Relaxed structures from a DFT study of Al on Te's site in free-standing monolayer 2H-MoTe2

They can include metastable forms and reference structures, such as a clean host or a free molecule. Learned potentials proposed many of the starting structures, and made any amorphous part.

A slab (AlMo36Te71, net moment 1 μB), relaxed in HSE06:
108
Lattice="21.0747 0 0 -10.5374 18.2512 0 0 0 20" pbc="T T F"
Te -1.777 5.15 8.147
Te -8.721 17.174 8.144
Te 3.534 2.019 8.19
Te 17.527 2.044 8.184
Te 1.758 5.104 8.18
Te -3.525 8.14 8.24
Te -1.751 11.169 8.248
Te -7.005 14.166 8.237
Te -3.498 14.194 8.248
Te 7.016 14.176 8.248
Te 8.766 17.191 8.173
Te -0.02 2.011 8.338
Te 7.032 2.027 8.252
Te 10.535 2.031 8.29
Te 14.035 2.031 8.251
Te 5.25 5.06 8.295
Te 8.772 5.067 8.27
Te 12.284 5.069 8.265
Te 15.805 5.073 8.287
Te 0 8.126 8.275
Te 3.515 8.12 8.251
Te 7.018 8.104 8.267
Te 10.528 8.105 8.286
Te 14.04 8.111 8.258
Te 5.267 11.149 8.287
Te 8.775 11.142 8.262
Te 12.29 11.143 8.257
Te -5.266 11.154 8.273
Te 1.762 11.164 8.256
Te 0.01 14.203 8.278
Te 3.517 14.2 8.259
Te 10.538 14.188 8.283
Te -5.26 17.233 8.278
Te -1.746 17.24 8.259
Te 1.763 17.242 8.261
Te 5.292 17.251 8.297
Mo 3.45 -0.001 10.01
Mo 7.047 0.015 10.048
Mo 17.653 0.05 10.021
Mo 5.254 2.986 10.042
Mo 15.808 3.001 10.037
Mo 1.836 3.111 9.965
Mo 19.191 3.191 9.962
Mo -0.028 6.035 10.009
Mo -3.472 6.121 10.027
Mo 3.455 6.1 10.041
Mo 1.78 9.142 10.046
Mo 15.8 9.114 10.048
Mo -1.783 9.15 10.038
Mo 10.535 12.139 10.049
Mo -3.493 12.179 10.047
Mo 0.003 12.158 10.05
Mo 14.038 12.166 10.047
Mo -8.729 15.22 10.023
Mo -5.263 15.174 10.038
Mo 5.282 15.185 10.05
Mo 8.742 15.228 10.033
Mo 10.587 18.046 9.955
Mo 14.038 0.025 10.052
Mo 8.759 3.046 10.062
Mo 12.308 3.051 10.061
Mo 7.027 6.086 10.06
Mo 10.53 6.065 10.063
Mo 14.028 6.095 10.052
Mo 5.262 9.104 10.06
Mo 8.761 9.127 10.061
Mo 12.301 9.128 10.056
Mo 3.5 12.182 10.057
Mo 7.038 12.172 10.058
Mo -1.765 15.218 10.051
Mo 1.778 15.223 10.055
Mo 0.006 18.236 10.059
Al -0.14 1.92 11.246
Te 3.451 2.009 11.817
Te 10.536 2.028 11.833
Te 17.61 2.056 11.831
Te 1.706 5.042 11.826
Te -1.75 5.087 11.847
Te 5.234 5.051 11.805
Te 15.823 5.071 11.793
Te -3.512 8.122 11.837
Te -0.007 8.097 11.785
Te 3.499 8.105 11.849
Te 10.533 8.109 11.835
Te 14.049 8.112 11.847
Te -5.265 11.155 11.822
Te -1.754 11.158 11.842
Te 1.755 11.156 11.846
Te 5.266 11.152 11.831
Te 12.293 11.152 11.846
Te -7.017 14.188 11.836
Te -3.51 14.197 11.842
Te 0.005 14.2 11.826
Te 3.523 14.204 11.85
Te 7.032 14.199 11.85
Te 10.545 14.207 11.788
Te -8.771 17.227 11.843
Te -5.291 17.24 11.785
Te -1.757 17.238 11.846
Te 5.317 17.263 11.786
Te 8.823 17.255 11.833
Te 7.009 2.021 11.852
Te 14.061 2.032 11.853
Te 8.769 5.066 11.856
Te 12.294 5.071 11.854
Te 7.015 8.104 11.856
Te 8.781 11.152 11.852
Te 1.77 17.242 11.85

A slab (AlMo36Te71, charge +2, net moment 1 μB), relaxed in HSE06:
108
Lattice="21.0747 0 0 -10.5374 18.2512 0 0 0 20" pbc="T T F"
Te -0.001 2.023 8.227
Te 3.537 2.034 8.169
Te 7.032 2.036 8.244
Te 14.042 2.037 8.242
Te 17.537 2.033 8.165
Te -1.775 5.094 8.174
Te 1.775 5.092 8.174
Te 12.29 5.073 8.249
Te -3.519 8.117 8.237
Te 3.52 8.117 8.24
Te 12.295 11.149 8.247
Te -1.758 11.154 8.245
Te 1.759 11.153 8.243
Te 8.781 11.15 8.247
Te -7.023 14.185 8.233
Te -3.51 14.195 8.242
Te 3.51 14.195 8.241
Te 7.024 14.185 8.235
Te -8.763 17.211 8.162
Te -1.755 17.241 8.24
Te 1.755 17.24 8.241
Te 8.765 17.211 8.159
Te 10.537 2.029 8.259
Te 5.27 5.068 8.254
Te 8.783 5.074 8.25
Te 15.804 5.068 8.257
Te -0.001 8.103 8.251
Te 7.031 8.112 8.254
Te 10.537 8.11 8.256
Te 14.044 8.113 8.254
Te -5.272 11.151 8.256
Te 5.271 11.152 8.255
Te 0 14.196 8.252
Te 10.537 14.195 8.262
Te -5.276 17.24 8.259
Te 5.277 17.242 8.262
Mo 10.536 18.174 9.943
Mo 3.451 0.041 10.001
Mo 7.032 0.013 10.032
Mo 14.041 0.017 10.032
Mo 17.63 0.041 10.002
Mo 5.246 3.021 10.026
Mo 15.83 3.015 10.026
Mo 1.802 3.065 9.953
Mo 8.778 3.053 10.044
Mo 12.297 3.052 10.044
Mo 19.267 3.066 9.951
Mo 0.001 6.022 10.003
Mo -3.493 6.086 10.024
Mo 3.493 6.083 10.025
Mo 7.027 6.083 10.042
Mo 10.539 6.081 10.047
Mo 14.043 6.085 10.042
Mo -1.768 9.121 10.031
Mo 1.764 9.122 10.031
Mo 5.269 9.118 10.042
Mo 8.786 9.132 10.046
Mo 12.288 9.13 10.046
Mo 15.809 9.115 10.042
Mo -3.512 12.172 10.038
Mo 0.002 12.159 10.036
Mo 3.511 12.173 10.038
Mo 7.033 12.173 10.041
Mo 10.538 12.151 10.04
Mo 14.041 12.176 10.041
Mo -8.76 15.238 10.022
Mo -5.279 15.19 10.031
Mo -1.761 15.219 10.036
Mo 1.761 15.217 10.036
Mo 5.28 15.188 10.031
Mo 8.761 15.243 10.022
Mo 0 18.241 10.039
Al -0.003 2.005 11.42
Te 3.469 2.027 11.821
Te 7.013 2.031 11.827
Te 10.537 2.025 11.826
Te 14.062 2.032 11.828
Te 17.607 2.027 11.822
Te -1.738 5.04 11.809
Te 1.738 5.039 11.811
Te 5.257 5.062 11.812
Te 8.778 5.072 11.84
Te 12.296 5.07 11.841
Te 15.816 5.062 11.809
Te -3.506 8.102 11.831
Te -0.001 8.077 11.793
Te 3.507 8.102 11.827
Te 7.025 8.111 11.834
Te 10.537 8.111 11.837
Te 14.05 8.111 11.834
Te -1.756 11.147 11.826
Te 1.757 11.147 11.827
Te -5.269 11.153 11.825
Te 5.268 11.154 11.826
Te 8.781 11.157 11.839
Te 12.294 11.157 11.839
Te -7.031 14.205 11.832
Te -3.515 14.2 11.828
Te 0 14.195 11.82
Te 3.515 14.201 11.829
Te 7.033 14.205 11.83
Te 10.537 14.209 11.796
Te -1.763 17.241 11.832
Te 1.763 17.24 11.831
Te -8.797 17.272 11.814
Te -5.3 17.253 11.784
Te 5.301 17.254 11.781
Te 8.799 17.273 11.817

A slab (AlMo36Te71, charge -1), relaxed in r2SCAN+rVV10:
108
Lattice="21.2375 0 0 -10.6187 18.3922 0 0 0 20" pbc="T T F"
Te 3.597 2.03 8.153
Te 7.103 2.041 8.226
Te 14.137 2.041 8.233
Te 17.641 2.029 8.16
Te 8.85 5.109 8.25
Te -1.785 5.166 8.159
Te 1.783 5.168 8.155
Te -3.547 8.195 8.23
Te 3.545 8.198 8.226
Te 7.078 8.175 8.247
Te -1.769 11.248 8.237
Te 1.768 11.25 8.236
Te 8.848 11.239 8.245
Te 12.39 11.237 8.246
Te -7.061 14.287 8.223
Te -3.531 14.302 8.236
Te 3.531 14.304 8.237
Te 7.062 14.288 8.224
Te -8.805 17.327 8.15
Te 8.805 17.328 8.152
Te -1.762 17.368 8.237
Te 1.764 17.368 8.24
Te 0 2.043 8.346
Te 10.62 2.044 8.267
Te 5.299 5.106 8.269
Te 12.389 5.109 8.253
Te 15.938 5.103 8.278
Te -0.002 8.184 8.26
Te 10.619 8.173 8.27
Te 14.159 8.173 8.251
Te -5.307 11.239 8.263
Te 5.306 11.242 8.261
Te 0.001 14.307 8.256
Te 10.619 14.314 8.265
Te -5.301 17.368 8.256
Te 5.301 17.369 8.261
Mo 1.935 3.162 9.945
Mo 10.62 18.199 9.943
Mo 3.502 0.023 9.998
Mo 7.106 0.013 10.032
Mo 14.131 0.013 10.038
Mo 17.737 0.021 10.003
Mo 5.317 3.009 10.019
Mo 15.922 3.006 10.027
Mo 8.838 3.069 10.047
Mo 19.306 3.16 9.95
Mo 0 6.089 10.003
Mo 7.09 6.139 10.042
Mo 14.147 6.137 10.048
Mo -3.491 6.166 10.026
Mo 3.491 6.169 10.019
Mo -1.794 9.215 10.035
Mo 1.792 9.216 10.032
Mo 5.305 9.187 10.043
Mo 8.835 9.204 10.047
Mo 12.401 9.203 10.05
Mo 15.931 9.185 10.047
Mo 10.619 12.246 10.038
Mo -3.523 12.272 10.042
Mo -0.001 12.253 10.04
Mo 3.522 12.273 10.041
Mo 7.087 12.271 10.042
Mo 14.151 12.27 10.042
Mo -8.793 15.348 10.015
Mo -5.305 15.299 10.03
Mo -1.778 15.333 10.04
Mo 1.778 15.334 10.041
Mo 5.306 15.298 10.032
Mo 8.794 15.348 10.016
Mo 0 18.375 10.045
Mo 12.4 3.069 10.051
Mo 10.619 6.116 10.052
Al 0.003 2.039 11.169
Te 3.507 2.039 11.82
Te 7.073 2.038 11.842
Te 10.617 2.04 11.83
Te 14.163 2.037 11.848
Te 17.735 2.037 11.827
Te -1.746 5.082 11.826
Te 1.75 5.083 11.822
Te 5.28 5.094 11.785
Te 8.841 5.107 11.846
Te 12.394 5.107 11.85
Te 15.957 5.093 11.793
Te -3.532 8.175 11.846
Te 0 8.155 11.786
Te 3.531 8.175 11.841
Te 7.072 8.172 11.843
Te 10.617 8.176 11.831
Te 14.164 8.172 11.848
Te -5.306 11.244 11.826
Te -1.767 11.241 11.841
Te 1.766 11.241 11.84
Te 5.305 11.243 11.824
Te 8.849 11.248 11.841
Te 12.388 11.248 11.842
Te -7.075 14.313 11.839
Te -3.539 14.31 11.839
Te -0.001 14.306 11.824
Te 3.539 14.309 11.84
Te 7.077 14.312 11.84
Te 10.62 14.336 11.781
Te -8.861 17.399 11.818
Te -5.328 17.382 11.782
Te -1.773 17.369 11.841
Te 1.771 17.369 11.844
Te 5.329 17.381 11.787
Te 8.865 17.398 11.821

A slab (AlMo36Te71, charge -2, net moment 1 μB), relaxed in r2SCAN+rVV10:
108
Lattice="21.2375 0 0 -10.6187 18.3922 0 0 0 20" pbc="T T F"
Te 3.598 2.028 8.153
Te 7.102 2.04 8.235
Te 14.133 2.04 8.235
Te 17.636 2.028 8.152
Te -1.786 5.168 8.156
Te 1.783 5.168 8.155
Te -3.549 8.198 8.234
Te 3.547 8.198 8.234
Te -1.771 11.25 8.248
Te 1.769 11.25 8.247
Te -7.065 14.289 8.234
Te -3.533 14.303 8.246
Te 3.532 14.304 8.246
Te 7.063 14.289 8.234
Te -8.806 17.329 8.154
Te 8.804 17.329 8.153
Te -1.763 17.367 8.247
Te 1.761 17.367 8.247
Te -0.001 2.045 8.339
Te 10.618 2.043 8.269
Te 5.301 5.104 8.274
Te 8.85 5.109 8.258
Te 12.385 5.109 8.258
Te 15.934 5.105 8.274
Te -0.001 8.186 8.261
Te 7.08 8.176 8.259
Te 10.618 8.175 8.278
Te 14.156 8.177 8.259
Te -5.31 11.242 8.27
Te 5.308 11.242 8.27
Te 8.848 11.241 8.258
Te 12.388 11.241 8.258
Te -0.001 14.307 8.264
Te 10.617 14.315 8.269
Te -5.301 17.366 8.258
Te 5.3 17.367 8.258
Mo 1.931 3.156 9.94
Mo 19.303 3.155 9.94
Mo 10.617 18.207 9.939
Mo 3.504 0.022 9.998
Mo 7.099 0.009 10.036
Mo 14.136 0.009 10.037
Mo 17.733 0.024 9.998
Mo 5.312 3.008 10.02
Mo 15.923 3.009 10.02
Mo 0 6.09 9.999
Mo 7.089 6.135 10.048
Mo 14.146 6.136 10.048
Mo -3.494 6.163 10.02
Mo 3.491 6.162 10.02
Mo -1.792 9.212 10.037
Mo 1.79 9.212 10.037
Mo -3.529 12.272 10.048
Mo -0.001 12.255 10.046
Mo 3.527 12.272 10.048
Mo 10.618 12.256 10.047
Mo -5.308 15.306 10.036
Mo -1.779 15.333 10.046
Mo 1.777 15.333 10.046
Mo 5.306 15.306 10.036
Mo -8.803 15.351 10.02
Mo 8.801 15.352 10.02
Mo -0.001 18.38 10.049
Mo 8.84 3.067 10.051
Mo 12.395 3.067 10.051
Mo 10.617 6.119 10.057
Mo -5.306 9.189 10.051
Mo 5.305 9.189 10.051
Mo 8.838 9.206 10.057
Mo 12.397 9.206 10.057
Mo -7.087 12.271 10.051
Mo 7.084 12.271 10.051
Al -0.002 2.045 11.162
Te 3.502 2.039 11.818
Te 7.07 2.038 11.841
Te 10.618 2.04 11.833
Te 14.165 2.038 11.841
Te 17.734 2.04 11.818
Te -1.747 5.079 11.815
Te 1.745 5.079 11.816
Te 5.278 5.091 11.787
Te 8.841 5.106 11.848
Te 12.394 5.106 11.848
Te 15.957 5.092 11.787
Te -3.532 8.17 11.841
Te -0.001 8.151 11.786
Te 3.53 8.17 11.841
Te 7.072 8.171 11.846
Te 10.618 8.176 11.837
Te 14.163 8.171 11.846
Te -5.308 11.243 11.831
Te -1.769 11.239 11.841
Te 1.767 11.239 11.841
Te 5.306 11.243 11.831
Te 8.849 11.251 11.847
Te 12.386 11.251 11.847
Te -7.08 14.318 11.84
Te -3.542 14.311 11.842
Te -0.001 14.307 11.829
Te 3.541 14.311 11.842
Te 7.078 14.318 11.84
Te 10.617 14.342 11.791
Te -8.865 17.407 11.816
Te -5.332 17.384 11.788
Te -1.774 17.371 11.842
Te 1.772 17.371 11.842
Te 5.331 17.384 11.788
Te 8.863 17.407 11.816

A slab (AlMo36Te71, charge -2, net moment 1 μB), relaxed in r2SCAN+rVV10:
108
Lattice="21.2375 0 0 -10.6187 18.3922 0 0 0 20" pbc="T T F"
Te 0.002 2.043 8.156
Te 3.57 2.024 8.173
Te 7.088 2.037 8.242
Te 14.15 2.038 8.242
Te 17.667 2.024 8.173
Te -1.767 5.145 8.175
Te 1.768 5.147 8.173
Te 5.303 5.105 8.242
Te 15.935 5.106 8.241
Te -3.538 8.186 8.242
Te 0 8.198 8.228
Te 3.539 8.186 8.242
Te -7.069 14.3 8.241
Te 7.068 14.3 8.242
Te 10.618 14.313 8.242
Te -8.815 17.352 8.171
Te -5.29 17.359 8.23
Te -1.762 17.365 8.25
Te 5.289 17.359 8.228
Te 8.815 17.354 8.173
Te 10.619 2.04 8.26
Te 8.848 5.106 8.259
Te 12.39 5.106 8.259
Te 7.076 8.175 8.259
Te 10.619 8.174 8.266
Te 14.162 8.175 8.259
Te -5.306 11.242 8.26
Te 1.768 11.25 8.25
Te 5.306 11.241 8.26
Te 8.846 11.242 8.259
Te 12.39 11.242 8.259
Te -1.769 11.25 8.25
Te -3.531 14.302 8.25
Te 0 14.306 8.256
Te 3.53 14.301 8.25
Te 1.762 17.365 8.25
Mo 1.787 3.076 9.913
Mo 19.453 3.071 9.914
Mo 10.621 18.372 9.912
Mo 5.299 3.044 10.014
Mo 15.938 3.046 10.013
Mo 8.845 3.06 10.049
Mo 12.393 3.06 10.048
Mo -3.518 6.133 10.013
Mo 0.001 6.141 9.994
Mo 3.517 6.133 10.014
Mo 7.074 6.127 10.043
Mo 14.164 6.128 10.043
Mo -5.302 9.197 10.048
Mo -1.768 9.207 10.035
Mo 1.768 9.207 10.035
Mo 5.303 9.196 10.049
Mo -7.077 12.268 10.048
Mo -3.533 12.266 10.049
Mo 0 12.266 10.049
Mo 3.533 12.265 10.049
Mo 7.075 12.267 10.048
Mo 10.618 12.267 10.043
Mo -8.834 15.346 10.013
Mo -5.301 15.322 10.035
Mo -1.768 15.327 10.049
Mo 1.767 15.326 10.049
Mo 5.299 15.323 10.034
Mo 8.835 15.347 10.013
Mo -7.074 18.389 9.993
Mo -3.531 18.386 10.035
Mo 0 18.385 10.049
Mo 3.532 18.387 10.035
Mo 7.07 18.39 9.992
Mo 10.619 6.126 10.054
Mo 8.845 9.198 10.054
Mo 12.393 9.198 10.054
Al 0.003 2.041 11.545
Te 3.454 2.041 11.78
Te 7.051 2.039 11.828
Te 10.619 2.04 11.84
Te 14.186 2.039 11.827
Te 17.782 2.041 11.781
Te -1.724 5.036 11.779
Te 1.725 5.038 11.78
Te 5.275 5.089 11.808
Te 8.838 5.104 11.841
Te 12.4 5.104 11.84
Te 15.963 5.09 11.808
Te -3.521 8.154 11.827
Te 0 8.154 11.811
Te 3.521 8.153 11.828
Te 7.069 8.167 11.841
Te 10.619 8.174 11.844
Te 14.169 8.168 11.84
Te -5.306 11.242 11.84
Te -1.768 11.236 11.84
Te 1.767 11.235 11.84
Te 5.306 11.241 11.84
Te 8.85 11.252 11.841
Te 12.387 11.252 11.84
Te -7.089 14.331 11.828
Te -3.543 14.31 11.84
Te 0 14.306 11.843
Te 3.542 14.31 11.84
Te 7.088 14.331 11.827
Te 10.618 14.345 11.807
Te -8.889 17.446 11.78
Te -5.329 17.382 11.81
Te -1.775 17.372 11.84
Te 1.776 17.372 11.839
Te 5.328 17.381 11.811
Te 8.889 17.447 11.777

A slab (AlMo36Te71, charge -2, net moment 3 μB), relaxed in r2SCAN+rVV10:
108
Lattice="21.2375 0 0 -10.6187 18.3922 0 0 0 20" pbc="T T F"
Te -0.001 2.035 8.136
Te 3.524 2.039 8.215
Te 17.714 2.042 8.218
Te -1.772 5.149 8.174
Te 1.768 5.144 8.179
Te 0 8.205 8.243
Te -8.825 17.339 8.179
Te 8.831 17.343 8.186
Te 7.07 2.043 8.27
Te 10.619 2.047 8.292
Te 14.168 2.044 8.27
Te 5.296 5.103 8.268
Te 8.844 5.103 8.285
Te 12.391 5.103 8.285
Te 15.938 5.105 8.266
Te -3.543 8.185 8.256
Te 3.542 8.184 8.257
Te 7.076 8.168 8.282
Te 10.618 8.165 8.288
Te 14.16 8.169 8.28
Te -5.308 11.239 8.274
Te 5.308 11.239 8.276
Te 8.846 11.232 8.276
Te 12.39 11.232 8.275
Te -1.77 11.255 8.263
Te 1.772 11.255 8.264
Te -7.072 14.294 8.258
Te -3.534 14.308 8.267
Te 0.001 14.315 8.275
Te 3.537 14.309 8.269
Te 7.074 14.296 8.26
Te 10.619 14.295 8.253
Te -5.304 17.367 8.254
Te -1.767 17.376 8.274
Te 1.77 17.376 8.275
Te 5.308 17.369 8.256
Mo -1.69 3.113 9.936
Mo 1.689 3.099 9.936
Mo -10.608 18.377 9.927
Mo 5.274 3.049 10.04
Mo 15.962 3.054 10.04
Mo -3.505 6.13 10.031
Mo -0.006 6.128 9.998
Mo 3.503 6.129 10.032
Mo -1.775 9.207 10.045
Mo 1.775 9.206 10.046
Mo -8.846 15.339 10.027
Mo -5.31 15.325 10.05
Mo 8.849 15.339 10.028
Mo -7.115 18.372 10.011
Mo 7.115 18.379 10.014
Mo 7.073 0 10.058
Mo 14.167 0.001 10.059
Mo 8.831 3.061 10.074
Mo 12.406 3.062 10.074
Mo 7.066 6.121 10.067
Mo 10.618 6.12 10.078
Mo 14.17 6.123 10.066
Mo -5.302 9.194 10.063
Mo 5.3 9.193 10.064
Mo 8.846 9.193 10.073
Mo 12.39 9.193 10.072
Mo -7.078 12.262 10.062
Mo -3.537 12.266 10.061
Mo 0 12.267 10.059
Mo 3.538 12.267 10.062
Mo 7.079 12.264 10.063
Mo 10.619 12.258 10.058
Mo -1.771 15.334 10.064
Mo 1.773 15.334 10.065
Mo 5.313 15.328 10.052
Mo 0.001 18.388 10.072
Al -0.013 1.959 11.678
Te 3.41 2.044 11.781
Te 17.827 2.052 11.781
Te -1.711 5.064 11.809
Te 1.705 5.058 11.805
Te 5.264 5.092 11.832
Te 15.971 5.096 11.831
Te -3.522 8.158 11.84
Te -0.001 8.158 11.813
Te 3.52 8.156 11.841
Te -1.768 11.239 11.848
Te 1.768 11.239 11.849
Te -7.093 14.324 11.838
Te 7.095 14.326 11.839
Te 10.62 14.326 11.824
Te -8.897 17.419 11.805
Te -5.345 17.383 11.824
Te 5.348 17.385 11.827
Te 8.906 17.423 11.801
Te 7.034 2.041 11.85
Te 10.619 2.044 11.857
Te 14.203 2.043 11.851
Te 8.834 5.103 11.864
Te 12.402 5.104 11.864
Te 7.067 8.167 11.857
Te 10.618 8.17 11.863
Te 14.17 8.168 11.857
Te -5.306 11.241 11.852
Te 5.307 11.241 11.853
Te 8.85 11.246 11.855
Te 12.388 11.245 11.855
Te -3.547 14.312 11.851
Te 0.001 14.309 11.852
Te 3.549 14.313 11.852
Te -1.78 17.376 11.857
Te 1.782 17.376 11.857

A slab (AlMo36Te71, charge +1, net moment 2 μB), relaxed in HSE06:
108
Lattice="21.0747 0 0 -10.5374 18.2512 0 0 0 20" pbc="T T F"
Te -0.002 2.026 8.224
Te 3.539 2.031 8.166
Te 7.033 2.033 8.233
Te 14.04 2.033 8.236
Te 17.531 2.03 8.166
Te -1.776 5.092 8.166
Te 1.772 5.091 8.166
Te 8.783 5.072 8.244
Te 12.288 5.072 8.244
Te -3.524 8.116 8.234
Te 3.521 8.116 8.233
Te 7.028 8.112 8.244
Te 14.042 8.111 8.245
Te 8.781 11.148 8.244
Te 12.289 11.147 8.245
Te -1.759 11.153 8.238
Te 1.756 11.153 8.237
Te -7.027 14.183 8.235
Te -3.515 14.193 8.238
Te 3.511 14.193 8.238
Te 7.024 14.184 8.236
Te -8.771 17.208 8.166
Te -1.756 17.238 8.237
Te 1.753 17.238 8.237
Te 8.767 17.209 8.165
Te 10.536 2.031 8.261
Te 5.271 5.071 8.258
Te 15.801 5.07 8.259
Te -0.001 8.102 8.259
Te 10.535 8.11 8.261
Te -5.274 11.151 8.26
Te 5.27 11.151 8.261
Te -0.002 14.195 8.256
Te 10.535 14.191 8.26
Te -5.277 17.241 8.259
Te 5.272 17.239 8.259
Mo 1.803 3.069 9.944
Mo 19.264 3.07 9.945
Mo 10.534 18.187 9.944
Mo 3.445 0.037 9.998
Mo 7.035 0.016 10.027
Mo 14.037 0.016 10.028
Mo 17.624 0.036 9.998
Mo 5.253 3.014 10.019
Mo 15.822 3.014 10.022
Mo 8.766 3.051 10.037
Mo 12.305 3.052 10.038
Mo -0.002 6.008 9.998
Mo -3.485 6.084 10.02
Mo 3.481 6.084 10.019
Mo 7.037 6.09 10.036
Mo 10.536 6.073 10.041
Mo 14.036 6.088 10.037
Mo -1.777 9.125 10.027
Mo 1.775 9.126 10.027
Mo 5.269 9.108 10.037
Mo 8.771 9.129 10.041
Mo 12.299 9.128 10.041
Mo 15.802 9.108 10.038
Mo -3.504 12.172 10.034
Mo -0.001 12.151 10.032
Mo 3.5 12.173 10.034
Mo 7.04 12.173 10.038
Mo 10.534 12.152 10.037
Mo 14.032 12.173 10.038
Mo -8.767 15.234 10.02
Mo -5.28 15.191 10.027
Mo -1.772 15.217 10.032
Mo 1.769 15.217 10.032
Mo 5.276 15.19 10.028
Mo 8.764 15.237 10.022
Mo -0.001 18.238 10.034
Al -0.007 2.02 11.413
Te 3.471 2.028 11.809
Te 7.012 2.029 11.824
Te 10.536 2.027 11.813
Te 14.059 2.029 11.825
Te 17.6 2.024 11.812
Te -1.739 5.037 11.808
Te 1.736 5.034 11.808
Te 5.259 5.064 11.795
Te 8.778 5.069 11.834
Te 12.293 5.07 11.835
Te 15.813 5.064 11.797
Te -3.511 8.101 11.824
Te -0.001 8.076 11.777
Te 3.507 8.1 11.824
Te 7.023 8.109 11.833
Te 10.535 8.11 11.823
Te 14.048 8.108 11.833
Te -1.757 11.146 11.824
Te 1.754 11.146 11.825
Te -5.271 11.152 11.813
Te 5.267 11.152 11.813
Te 8.781 11.153 11.835
Te 12.29 11.153 11.834
Te -7.034 14.202 11.825
Te -3.519 14.198 11.825
Te -0.002 14.195 11.807
Te 3.515 14.198 11.825
Te 7.03 14.202 11.825
Te 10.536 14.205 11.797
Te -1.764 17.239 11.825
Te 1.76 17.239 11.825
Te -8.801 17.269 11.809
Te -5.3 17.255 11.777
Te 5.295 17.253 11.777
Te 8.795 17.271 11.812

A slab (AlMo36Te71, net moment 1 μB), relaxed in HSE06:
108
Lattice="21.0747 0 0 -10.5374 18.2512 0 0 0 20" pbc="T T F"
Te -8.733 17.176 8.149
Te 3.531 2.033 8.197
Te 17.542 2.04 8.196
Te -1.767 5.132 8.153
Te 1.763 5.124 8.159
Te -3.521 8.131 8.241
Te 3.519 8.127 8.243
Te -1.755 11.169 8.245
Te 1.758 11.168 8.247
Te -7.008 14.17 8.236
Te -3.505 14.199 8.248
Te 3.51 14.2 8.25
Te 7.01 14.172 8.238
Te 8.743 17.179 8.155
Te -0.004 2.007 8.329
Te 7.033 2.031 8.25
Te 10.537 2.032 8.286
Te 14.041 2.032 8.25
Te 5.257 5.067 8.287
Te 8.779 5.068 8.266
Te 12.293 5.069 8.265
Te 15.814 5.069 8.285
Te 0 8.129 8.268
Te 7.025 8.107 8.259
Te 10.536 8.104 8.281
Te 14.047 8.108 8.257
Te 8.778 11.141 8.254
Te 12.295 11.141 8.253
Te -5.265 11.152 8.272
Te 5.266 11.151 8.274
Te 0.002 14.205 8.272
Te 10.538 14.185 8.273
Te -5.271 17.242 8.279
Te -1.753 17.243 8.257
Te 1.757 17.244 8.257
Te 5.278 17.247 8.282
Mo 10.547 18.038 9.944
Mo 3.443 0.012 10.011
Mo 7.042 0.019 10.046
Mo 14.036 0.022 10.047
Mo 17.639 0.023 10.014
Mo 5.26 2.999 10.038
Mo 15.813 3.002 10.038
Mo 1.827 3.159 9.963
Mo 19.239 3.174 9.964
Mo -0.006 6.038 10.003
Mo -3.463 6.11 10.03
Mo 3.459 6.106 10.032
Mo -1.781 9.148 10.035
Mo 1.78 9.147 10.036
Mo 5.267 9.11 10.05
Mo 15.805 9.112 10.048
Mo 10.537 12.139 10.042
Mo -3.497 12.181 10.045
Mo 0.001 12.16 10.044
Mo 3.499 12.182 10.047
Mo 7.036 12.168 10.047
Mo 14.04 12.167 10.045
Mo -8.736 15.218 10.02
Mo -5.27 15.183 10.037
Mo -1.769 15.221 10.048
Mo 1.772 15.222 10.049
Mo 5.275 15.185 10.039
Mo 8.74 15.22 10.021
Mo 8.762 3.048 10.059
Mo 12.312 3.049 10.059
Mo 7.032 6.09 10.054
Mo 10.536 6.067 10.059
Mo 14.039 6.092 10.052
Mo 8.767 9.127 10.054
Mo 12.305 9.127 10.053
Mo 0.002 18.238 10.056
Al -0.027 1.898 11.25
Te 3.448 2.032 11.809
Te 7.009 2.027 11.85
Te 10.537 2.029 11.831
Te 17.625 2.042 11.813
Te -1.726 5.076 11.84
Te 1.717 5.067 11.836
Te 5.239 5.062 11.8
Te 15.832 5.066 11.798
Te -3.506 8.116 11.835
Te -0.001 8.1 11.78
Te 3.504 8.113 11.837
Te 7.019 8.109 11.847
Te 10.537 8.11 11.832
Te 14.054 8.11 11.846
Te -5.265 11.154 11.821
Te -1.754 11.159 11.837
Te 1.755 11.159 11.838
Te 5.265 11.154 11.823
Te 8.782 11.152 11.843
Te 12.293 11.152 11.842
Te -7.023 14.192 11.835
Te -3.515 14.201 11.839
Te 0.001 14.2 11.822
Te 3.519 14.203 11.841
Te 7.027 14.195 11.837
Te 10.539 14.204 11.784
Te -8.792 17.232 11.832
Te -5.299 17.249 11.785
Te -1.762 17.24 11.844
Te 1.765 17.241 11.845
Te 8.803 17.238 11.83
Te 5.306 17.254 11.785
Te 14.065 2.029 11.85
Te 8.773 5.069 11.851
Te 12.3 5.07 11.851
